Relaxed structures: Hg0.6875Zn0.3125Te/Hg0.375Cd0.1875Mg0.4375Te on CdTe(001)

Each layer is strained to the substrate's lattice, and an alloy is one quasirandom cell.

A superlattice of the two layers (Cd5Hg25Mg12Te48Zn6), relaxed in r2SCAN:
96
Lattice="9.232 0 0 0 9.232 0 0 0 37.9916" pbc="T T T"
Hg 4.614 4.625 0.64
Hg 0.01 0.002 0.72
Hg 0.004 4.621 0.659
Zn 4.627 9.23 0.713
Te 2.438 0.006 2.241
Te 6.814 0.017 2.222
Te 2.312 4.614 2.278
Te 6.922 4.601 2.255
Hg 6.877 6.932 3.841
Hg 2.363 2.302 3.902
Hg 6.873 2.302 3.903
Hg 2.366 6.934 3.886
Te 9.217 6.932 5.421
Te 0 2.301 5.472
Te 4.62 2.423 5.616
Te 4.645 6.816 5.564
Zn 4.645 4.644 7.099
Hg 9.192 4.637 7.08
Hg 4.651 9.219 7.078
Hg 9.189 9.213 7.071
Te 2.418 4.725 8.564
Te 2.302 9.119 8.639
Te 6.926 0.002 8.748
Te 6.808 4.617 8.669
Hg 2.361 2.328 10.087
Zn 6.89 2.326 10.1
Zn 2.347 6.905 10.081
Zn 6.89 6.908 10.092
Te 0.004 6.895 11.408
Te 9.13 2.333 11.508
Te 4.618 7.022 11.535
Te 4.734 2.212 11.641
Hg 4.636 4.654 13.108
Hg 9.211 4.651 13.116
Zn 4.644 9.203 13.088
Hg 9.218 9.197 13.065
Te 2.418 9.23 14.558
Te 6.823 9.206 14.616
Te 2.309 4.615 14.699
Te 6.923 4.63 14.757
Hg 2.336 2.26 16.267
Hg 6.893 2.258 16.291
Hg 2.344 6.969 16.262
Hg 6.892 6.965 16.333
Te 0.007 2.279 17.883
Te 0.022 6.953 17.89
Te 4.607 2.292 17.969
Te 4.595 6.938 17.986
Cd 0.014 0.002 19.549
Mg 4.602 0.004 19.534
Cd 0.019 4.615 19.482
Mg 4.6 4.61 19.507
Te 2.331 4.611 21.123
Te 6.904 4.664 21.071
Te 6.892 9.199 21.113
Te 2.343 9.227 21.155
Mg 2.306 2.307 22.687
Hg 6.902 2.327 22.69
Mg 2.315 6.914 22.699
Mg 6.917 6.923 22.711
Te 0.002 6.909 24.242
Te 0.022 2.316 24.274
Te 4.569 2.34 24.309
Te 4.613 6.869 24.271
Cd 0.008 4.62 25.906
Mg 4.607 4.616 25.906
Hg 0.004 9.224 25.889
Hg 4.6 9.215 25.883
Te 2.337 4.649 27.506
Te 6.897 4.613 27.479
Te 2.303 9.202 27.544
Te 6.917 9.23 27.509
Hg 2.317 2.318 29.127
Hg 6.916 2.315 29.13
Mg 2.313 6.905 29.122
Hg 6.906 6.913 29.131
Te 0.032 6.906 30.712
Te 0 2.329 30.757
Te 4.617 2.317 30.791
Te 4.567 6.914 30.751
Mg 4.611 4.628 32.337
Cd 0.013 9.219 32.331
Mg 4.61 9.219 32.301
Cd 0.012 4.633 32.399
Te 2.35 9.227 33.928
Te 6.89 9.179 33.886
Te 2.367 4.624 33.995
Te 6.875 4.659 33.957
Mg 2.336 2.283 35.503
Hg 6.872 2.277 35.515
Mg 6.896 6.949 35.548
Mg 2.345 6.953 35.529
Te 0.023 2.295 37.046
Te 0.009 6.943 37.034
Te 4.616 7.065 37.149
Te 4.574 2.177 37.169
